Relaxed structures: amorphous Si53Ca36Al11 oxynitride with 48% N

A learned potential made each cell by melting and quenching, and DFT then relaxed it at 0 K.

A cell of the glass, with its volume free (Al5Ca16N27O29Si23), relaxed in r2SCAN+rVV10:
100
Lattice="10.8084 0 0 0 10.8084 0 0 0 10.8084" pbc="T T T"
O 1.738 6.536 0.015
Si 2.757 1.587 0.128
Al 9.494 5.062 0.225
Ca 4.259 6.461 0.201
O 0.364 8.836 0.165
Si 0.085 2.952 0.342
Al 1.977 4.717 0.27
O 7.024 1.377 0.392
O 8.525 9.096 0.427
N 4.319 2.299 0.492
N 3.193 8.74 0.487
N 7.725 4.901 0.638
Si 5.472 1.056 0.757
Si 1.72 7.97 0.793
Ca 7.31 7.176 0.89
N 0.23 4.51 1.166
O 10.447 1.727 1.297
O 2.432 0.649 1.503
O 3.255 4.771 1.559
Al 4.282 3.413 2.118
Ca 0.127 10.567 2.073
O 5.189 6.986 2.206
N 5.221 0.521 2.327
Si 7.455 4.59 2.293
O 1.618 7.8 2.411
Ca 4.594 9.056 2.544
Si 3.571 0.821 2.752
O 8.538 3.469 2.807
N 5.971 3.764 2.89
Ca 7.51 1.462 2.977
N 7.506 6.184 3.035
Ca 10.584 3.245 3.133
N 3.202 2.393 3.345
Ca 2.1 5.717 3.333
Si 6.023 6.764 3.644
O 9.227 10.791 3.596
N 3.203 10.391 3.858
O 10.328 8.484 4.202
O 0.718 1.49 4.43
N 5.959 8.249 4.484
Si 6.117 4.1 4.63
Ca 1.685 8.648 4.615
Si 2.22 2.076 4.736
Ca 9.116 6.547 4.656
O 0.303 5.43 4.781
N 5.194 5.61 4.755
Si 9.551 9.758 4.801
O 2.8 6.775 5.226
N 7.622 4.617 5.254
Si 3.923 10.705 5.359
O 10.104 3.267 5.501
N 8.185 1.7 5.612
N 2.099 3.557 5.592
N 5.627 2.781 5.675
Si 6.552 9.178 5.737
Al 10.163 1.402 5.81
N 8.283 9.303 5.829
N 5.661 10.728 5.772
Si 0.621 4.324 5.936
Si 4.118 6.195 5.934
O 10.574 10.463 5.943
N 3.164 1.295 6.015
Si 8.429 3.38 5.99
O 3.203 9.473 6.216
Si 6.604 1.415 6.259
Al 3.902 3.057 6.269
O 3.98 4.827 6.909
O 9.036 6.962 7.073
Ca 7.155 5.623 7.349
N 4.408 7.226 7.279
Si 8.508 8.483 7.368
Si 3.2 8.439 7.473
N 6.748 8.562 7.486
N 0.38 4.449 7.616
O 10.533 1.805 7.654
N 8.416 3.705 7.652
O 1.643 8.239 7.793
O 6.667 1.195 7.915
Ca 4.522 0.683 8.119
O 4.003 2.844 8.128
Ca 0.575 10.292 8.125
Si 9.941 3.388 8.23
Ca 1.803 2.603 8.259
Ca 0.228 6.607 8.371
Si 5.443 8.047 8.433
Si 4.261 4.415 8.541
N 9.442 9.079 8.709
N 4.155 9.188 8.679
O 5.75 4.756 8.941
O 3.131 4.934 9.543
Ca 7.487 10.518 9.647
N 2.651 0.412 9.662
Ca 7.255 3.246 9.804
O 5.957 7.474 9.835
N 9.799 3.442 9.919
Si 3.617 9.866 10.16
O 9.603 6.769 10.304
Si 9.662 8.435 10.308
O 5.154 10.587 10.491
N 1.692 2.845 10.586

A cell of the glass, with its volume free (Al5Ca16N27O29Si23), relaxed in r2SCAN+rVV10:
100
Lattice="10.8812 0 0 0 10.8812 0 0 0 10.8812" pbc="T T T"
Ca 1.73 10.04 0.097
O 3.985 10.675 0.087
Ca 8.103 6.038 0.213
Ca 7.031 0.684 0.347
Si 0.201 4.881 0.604
Ca 2.433 6.743 0.606
Si 5.737 7.89 0.665
N 0.632 0.919 1.224
Al 10.297 2.312 1.402
N 1.634 4.499 1.375
Ca 5.746 4.258 1.476
O 9.966 5.829 1.506
O 6.269 6.631 1.574
Si 4.441 10.394 1.597
O 8.719 1.468 1.817
O 4.816 8.761 1.789
O 3.845 2.928 1.912
O 5.668 0.431 2.096
Ca 10.344 8.18 2.117
O 1.744 8.438 2.088
Si 2.508 3.662 2.503
Si 1.531 0.747 2.637
N 3.071 10.723 2.578
N 10.142 3.379 3.013
Al 9.751 5.186 3.169
O 7.987 5.053 3.298
O 8.53 8.714 3.268
N 1.777 2.283 3.393
Si 2.31 9.339 3.355
Al 8.871 1.988 3.515
Ca 4.588 1.569 3.69
Ca 5.117 7.19 3.679
N 2.859 4.853 3.821
N 5.518 4.118 3.881
N 0.997 10.406 3.904
Si 0.319 2.789 4.21
N 0.085 6.153 4.15
Si 7.12 4.267 4.444
O 7.606 2.65 4.517
N 3.153 8.493 4.519
Si 1.398 5.311 4.735
N 10.185 1.514 4.756
Si 4.172 4.333 4.834
Si 8.102 8.724 4.786
O 6.47 8.309 5.074
Si 0.394 0.353 5.31
N 0.923 3.789 5.495
O 3.629 2.869 5.563
Ca 0.605 8.036 5.717
N 7.799 10.269 5.865
N 7.387 4.959 5.959
O 2.023 6.099 6.048
N 9.129 8.066 5.968
Si 3.493 9.199 6.032
N 4.801 10.322 6.08
N 4.595 5.351 6.151
Si 6.275 9.541 6.265
O 10.527 10.232 6.333
N 1.489 1.233 6.357
Si 2.083 2.808 6.364
O 2.092 9.798 6.693
Si 9.11 9.576 6.804
Ca 8.379 2.623 6.872
Si 3.417 6.263 6.947
Si 6.096 4.913 7.062
Ca 8.98 6.096 7.129
N 3.516 7.946 7.239
Ca 4.851 1.598 7.345
Si 1.932 0.228 7.705
N 6.219 3.38 7.786
O 6.41 8.935 7.793
O 2.4 3.201 7.879
N 0.492 7.568 8.11
O 9.441 4.158 8.33
O 5.986 6.033 8.277
O 3.351 0.503 8.432
Ca 0.889 4.743 8.515
Si 2.169 7.591 8.494
N 9.121 9.509 8.502
N 2.926 5.984 8.582
O 0.921 0.056 8.925
Al 7.583 8.589 9.077
Ca 4.537 9.418 9.137
O 8.74 1.798 9.203
O 8.802 7.176 9.247
Si 10.187 8.211 9.173
Al 4.608 5.764 9.427
Si 6.08 3.334 9.519
Si 8.958 3.348 9.718
O 5.687 1.718 9.753
O 2.52 8.436 9.8
Ca 10.019 0.231 10.013
N 4.761 4.17 10.223
Ca 3.471 2.205 10.395
N 7.478 3.855 10.428
O 0.602 5.962 10.359
O 4.63 7.146 10.565
N 6.734 8.893 10.645
O 10.528 8.795 10.673
N 10.263 3.497 10.851

A cell of the glass, with its volume free (Al5Ca15N27O30Si24), relaxed in r2SCAN+rVV10:
101
Lattice="10.779 0 0 0 10.779 0 0 0 10.779" pbc="T T T"
O 10.625 0.147 0.002
Ca 7.858 4.256 0.131
Si 0.246 9.349 0.222
O 9.225 6.478 0.256
O 3.779 4.144 0.389
Al 4.733 0.068 0.488
N 1.965 9.357 0.548
O 6.428 0.418 0.614
O 0.426 4.626 0.632
O 6.109 2.995 0.697
Si 6.001 7.148 0.685
Ca 2.535 5.809 0.928
N 4.366 7.53 0.975
O 6.356 5.669 1.157
Si 10.344 5.816 1.288
Si 8.233 9.358 1.283
O 7.075 8.184 1.443
O 9.89 8.973 1.434
Ca 0.489 2.385 1.463
O 0.672 6.954 1.676
O 8.927 2.951 1.965
N 3.933 10.509 2.122
Si 2.297 9.973 2.172
Ca 7.155 1.558 2.364
Ca 5.26 4.22 2.599
O 9.452 5.403 2.576
N 1.212 0.408 2.705
O 8.121 10.173 2.735
O 5.159 2.032 3.18
Si 8.748 3.992 3.234
O 2.267 5.809 3.248
Si 1.313 7.221 3.209
Ca 4.655 8.368 3.233
N 2.221 8.627 3.259
Si 4.533 0.599 3.495
N 1.857 2.974 3.482
Ca 10.34 9.716 3.697
N 7.272 4.404 3.841
Si 1.768 1.374 4
O 5.715 10.345 3.959
Si 2.322 4.387 4.229
N 0.049 7.273 4.286
O 9.808 3.459 4.395
Ca 8.449 6.767 4.354
Al 7.274 9.781 4.638
N 3.249 0.665 4.682
O 3.878 4.533 4.759
O 6.554 8.034 4.825
O 8.843 9.131 5.194
O 0.708 0.979 5.305
N 1.183 4.88 5.473
O 4.15 7.822 5.524
Si 10.448 4.079 5.747
Si 0.395 6.508 5.746
Ca 2.38 9.19 5.708
Ca 6.179 4.086 5.781
O 7.21 0.2 5.969
N 9.661 5.602 6.198
Si 5.629 7.71 6.165
Si 3.661 0.977 6.342
Ca 3.209 6.002 6.429
N 5.007 2.038 6.555
N 1.311 7.448 6.785
Si 0.724 1.531 6.891
Si 6.477 1.227 7.001
O 7.559 2.479 6.993
N 5.967 6.225 7.048
N 10.378 2.919 7.061
N 2.414 1.921 7.17
Ca 8.918 9.662 7.344
N 3.815 10.34 7.261
N 6.055 8.672 7.564
Al 3.865 3.017 7.734
Si 9.243 5.661 7.863
N 0.173 0.332 7.967
Si 8.795 2.846 8.02
O 3.081 4.537 8
Si 6.734 7.245 8.257
N 8.448 7.196 8.345
Si 5.095 9.923 8.313
N 6.297 0.401 8.489
N 8.452 4.378 8.575
Al 1.203 7.371 8.597
N 10.658 6.03 8.782
Ca 1.109 4.139 9.047
O 5.04 3.265 9.064
Ca 2.434 0.346 9.202
N 8.826 1.65 9.3
Si 10.446 1.071 9.433
Ca 4.521 5.548 9.352
N 2.728 7.149 9.571
Si 9.682 7.182 9.599
N 10.743 8.473 9.6
O 6.227 7.065 9.801
Al 7.416 0.489 9.921
O 0.798 2.172 9.877
N 4.355 9.632 9.877
O 8.228 9.779 10.48
O 3.907 1.519 10.639
Si 4.731 2.924 10.636
Si 3.375 8.365 10.566

A cell of the glass, with its volume free (Al5Ca16N27O29Si23), relaxed in r2SCAN+rVV10:
100
Lattice="10.8148 0 0 0 10.8148 0 0 0 10.8148" pbc="T T T"
O 4.117 4.769 0.042
Si 5.432 3.78 0.109
O 0.223 10.621 0.201
N 1.392 5.034 0.322
O 7.823 2.349 0.373
Ca 0.367 2.737 0.565
N 10.447 7.373 0.572
N 2.726 2.577 0.693
O 9.683 4.581 0.68
Ca 8.57 9.801 0.804
Si 10.787 5.738 1.035
Si 2.846 4.254 1.06
O 3.283 8.454 1.072
Si 3.392 10.07 1.407
Ca 4.548 6.719 1.519
O 5.842 3.62 1.657
Si 0.436 10.812 1.798
Ca 6.302 1.47 2.06
Ca 8.098 4.094 2.143
N 10.5 1.465 2.207
O 8.347 7.842 2.326
N 2.006 10.565 2.342
N 4.684 10.717 2.258
Al 10.099 7.771 2.468
O 10.337 9.583 2.471
N 3.115 4.763 2.618
O 6.717 5.76 2.62
O 0.011 6.043 2.64
O 7.329 10.408 2.623
Ca 3.176 1.761 2.858
N 5.698 8.146 2.984
Si 5.81 9.823 3.13
Si 7.089 7.224 3.178
Si 10.624 2.017 3.75
Ca 5.177 4.384 3.831
O 9.655 3.39 3.984
Ca 1.456 5.172 4.144
O 5.173 2.083 4.157
O 1.347 2.612 4.16
O 10.237 7.953 4.299
Ca 1.164 9.689 4.402
Ca 8.558 9.959 4.375
N 10.283 0.759 4.822
N 5.829 10.225 4.795
N 7.618 7.195 4.861
Si 5.133 0.859 5.27
Si 9.24 7.132 5.328
Ca 4.981 8.126 5.327
Si 9.011 4.042 5.445
N 7.356 4.147 5.383
O 2.794 8.609 5.367
O 5.137 5.924 5.457
Al 2.244 2.347 5.671
N 9.883 5.545 5.772
N 3.493 1 5.898
O 2.733 4.048 5.898
Al 6.805 5.807 5.884
Si 10.168 1.369 6.365
O 6.238 1.239 6.531
O 9.482 2.865 6.547
N 1.761 6.611 6.793
N 9.476 7.967 6.81
Si 2.435 8.261 6.905
N 0.989 1.7 6.951
Si 2.597 5.127 7.108
N 9.137 0.16 7.155
Al 10.717 6.504 7.187
Al 2.529 0.41 7.403
Ca 5.97 3.414 7.357
Si 7.457 0.63 7.494
O 6.973 5.725 7.714
O 3.956 8.001 7.685
Si 8.828 9.226 7.748
N 1.752 9.573 7.759
O 7.169 9.774 7.791
O 4.065 5.336 7.867
N 1.654 4.345 8.322
Si 1.347 2.655 8.407
N 7.486 1.887 8.599
N 2.687 1.685 8.799
Si 4.091 6.728 8.753
Ca 0.008 0.102 8.946
N 10.662 6.252 9.001
O 10.776 2.463 9.26
Si 6.749 6.117 9.29
N 9.394 8.975 9.324
Ca 8.847 3.727 9.417
Si 1.346 5.564 9.505
O 2.591 6.719 9.494
Ca 5.288 9.475 9.637
N 5.427 7.067 9.698
O 8.157 6.617 9.922
Si 9.643 7.373 9.868
O 6.561 4.572 9.956
Si 6.861 1.547 10.115
N 5.205 2.215 10.242
Si 3.494 1.555 10.333
Ca 1.699 8.798 10.33
O 6.811 10.799 10.545
N 3.453 10.685 10.597

A cell of the glass, with its volume free (Al4Ca16N26O29Si23), relaxed in r2SCAN+rVV10:
98
Lattice="10.7783 0 0 0 10.7783 0 0 0 10.7783" pbc="T T T"
N 0.103 0.46 0.086
N 1.74 2.882 0.11
Si 3.565 6.582 0.155
N 6.174 1.075 0.44
Si 7.088 2.514 0.356
N 4.546 5.166 0.453
Al 3.4 3.51 0.633
Ca 7.315 5.659 0.641
Si 4.382 8.924 0.708
N 6.155 9.096 0.653
N 3.796 10.489 0.812
O 8.722 7.972 0.995
Si 0.872 1.792 1.051
Ca 0.942 5.034 1.117
Ca 0.112 8.763 1.114
N 9.453 5.066 1.184
Si 9.154 3.44 1.316
Si 4.808 0.849 1.549
N 3.652 7.601 1.706
Si 7.313 8.396 1.716
N 4.219 2.394 1.81
N 7.557 3.041 1.898
N 10.381 2.504 2.009
Ca 8.421 0.531 2.219
O 6.58 7.042 2.241
O 0.983 7.099 2.44
N 1.718 1.278 2.634
N 2.536 4.152 2.846
Ca 4.88 5.6 2.934
Si 3.016 2.507 2.996
Si 2.418 7.704 2.985
O 7.485 9.409 2.958
N 10.508 10.047 2.976
O 5.303 0.409 3.106
Ca 9.449 6.429 3.2
Si 1.374 10.476 3.466
N 2.514 9.257 3.636
Al 0.25 2.072 3.72
Ca 5.272 8.855 3.719
O 7.548 5.223 4.106
O 9.36 1.381 4.211
O 2.931 6.636 4.158
Ca 7.69 3.023 4.431
Al 2.008 5.079 4.383
Si 10.023 10.653 4.495
N 3.637 2.007 4.563
Si 5.001 0.939 4.681
O 5.633 6.861 4.859
N 0.81 0.274 5.064
N 1.06 3.047 5.095
Si 7.109 6.286 5.221
O 8.329 7.429 5.188
N 0.37 5.606 5.283
O 6.326 1.518 5.37
O 8.901 9.957 5.425
O 4.716 10.299 5.483
Si 2.744 2.896 5.734
O 3.12 4.499 5.737
O 9.201 3.616 5.956
Si 10.743 4.073 5.971
O 10.718 8.203 6.106
Ca 2.53 9.899 6.149
Si 9.099 8.507 6.176
Ca 3.938 6.562 6.447
Si 0.304 6.664 6.646
O 7.117 5.647 6.736
Ca 6.68 10.191 6.848
Ca 0.512 1.561 7.1
O 2.765 2.265 7.202
O 1.736 6.666 7.428
O 0.305 3.839 7.574
N 5.75 7.845 7.566
O 8.392 8.813 7.55
O 9.894 6.352 7.688
O 3.232 8.639 7.874
Ca 8.779 4.487 8.129
Si 6.315 6.35 8.061
O 1.747 0.167 8.394
N 4.982 5.324 8.35
O 9.977 0.396 8.584
Ca 2.235 4.322 8.597
Si 4.745 8.675 8.608
N 5.484 10.234 8.935
Al 1.984 7.649 8.987
O 7.462 6.214 9.23
Ca 3.582 1.017 9.326
Ca 9.102 7.803 9.331
Si 0.588 10.365 9.338
N 0.578 8.725 9.548
O 4.066 3.159 9.713
Si 5.093 4.421 9.72
Si 9.352 0.845 10.052
O 6.556 3.721 10.115
N 4.158 7.974 10.076
N 2.114 6.193 10.186
O 8.152 10.459 10.218
Si 6.457 10.385 10.33
N 8.72 2.342 10.48

A cell of the glass, with its volume free (Al5Ca16N27O29Si23), relaxed in r2SCAN+rVV10:
100
Lattice="10.9221 0 0 0 10.9221 0 0 0 10.9221" pbc="T T T"
Si 7.275 8.313 0.028
O 3.675 1.598 0.172
Si 10.54 2.637 0.176
Si 2.204 0.901 0.453
O 6.978 1.121 0.68
N 9.751 1.387 0.878
N 10.202 4.16 0.979
Ca 10.614 10.15 1.056
Ca 5.582 2.869 1.295
N 7.315 4.918 1.254
N 6.783 8.494 1.637
Si 8.29 1.154 1.69
Al 2.238 7.205 1.747
O 3.893 9.765 1.759
Si 8.638 4.126 1.882
N 1.786 0.577 2.103
O 0.843 6.141 2.345
O 1.398 8.765 2.271
Si 0.079 4.716 2.46
N 3.884 7.064 2.473
Al 5.034 8.617 2.5
N 8.711 10.671 2.531
N 8.139 2.636 2.633
Si 2.485 10.017 2.612
Si 7.551 9.526 2.908
O 0.881 3.494 3.031
O 4.883 2.039 3.126
O 9.442 5.066 3.104
Ca 7.016 6.3 3.125
O 6.088 10.296 3.29
Ca 10.724 1.463 3.454
Ca 2.802 2.448 3.559
Si 4.15 6.667 4.107
N 8.1 8.418 4.072
Al 5.562 0.856 4.163
O 5.105 5.354 4.28
N 2.727 9.742 4.295
Si 7.957 2.671 4.379
Ca 0.968 7.772 4.42
N 5.283 8.068 4.357
O 7.298 4.129 4.706
O 7.053 1.434 4.937
N 9.493 2.597 5.032
N 2.819 6.579 5.123
N 1.437 1.284 5.204
Si 6.876 8.076 5.205
O 0.24 9.73 5.233
Al 4.297 9.386 5.299
O 2.395 3.817 5.448
Si 1.651 10.53 5.424
Ca 9.148 5.215 5.605
N 4.615 0.336 5.655
Al 6.098 5.044 5.728
N 7.147 6.568 5.91
Ca 9.132 9.866 5.984
Si 2.254 5.368 6.083
O 0.505 5.606 6.126
Si 1.737 2.535 6.318
O 6.907 9.311 6.304
Si 9.666 2.427 6.68
O 4.399 8.46 6.868
Si 3.63 0.649 7.048
N 2.35 10.268 6.998
Ca 6.471 0.459 7.067
N 0.314 3.091 7.177
O 9.399 0.924 7.306
N 5.604 4.315 7.301
N 8.559 3.566 7.409
N 2.81 2.021 7.508
Si 0.619 4.789 7.694
N 2.291 5.132 7.817
O 9.004 8.547 7.928
Si 3.602 9.428 7.881
Ca 6.855 7.736 7.972
Si 6.912 3.65 8.07
N 4.492 10.804 8.366
Ca 0.745 0.755 8.588
O 6.506 2.154 8.666
N 10.393 5.325 8.781
Ca 4.205 3.069 8.895
Si 9.175 4.205 8.899
O 3.083 8.447 9.05
Si 9.72 8.908 9.29
N 7.605 4.6 9.422
O 0.339 8.348 9.376
Ca 3.556 6.232 9.453
O 9.776 2.823 9.643
Ca 8.265 1.01 9.677
O 9.877 10.438 9.712
O 6.842 9.448 9.883
Si 1.826 8.719 10.117
O 6.565 6.918 10.325
O 5.122 4.676 10.513
N 1.814 10.384 10.481
O 1.156 2.139 10.747
Si 6.65 5.261 10.654
Ca 10.773 6.408 10.739
O 8.973 8.131 10.667
Ca 5.046 10.711 10.709
N 2.009 7.238 10.921
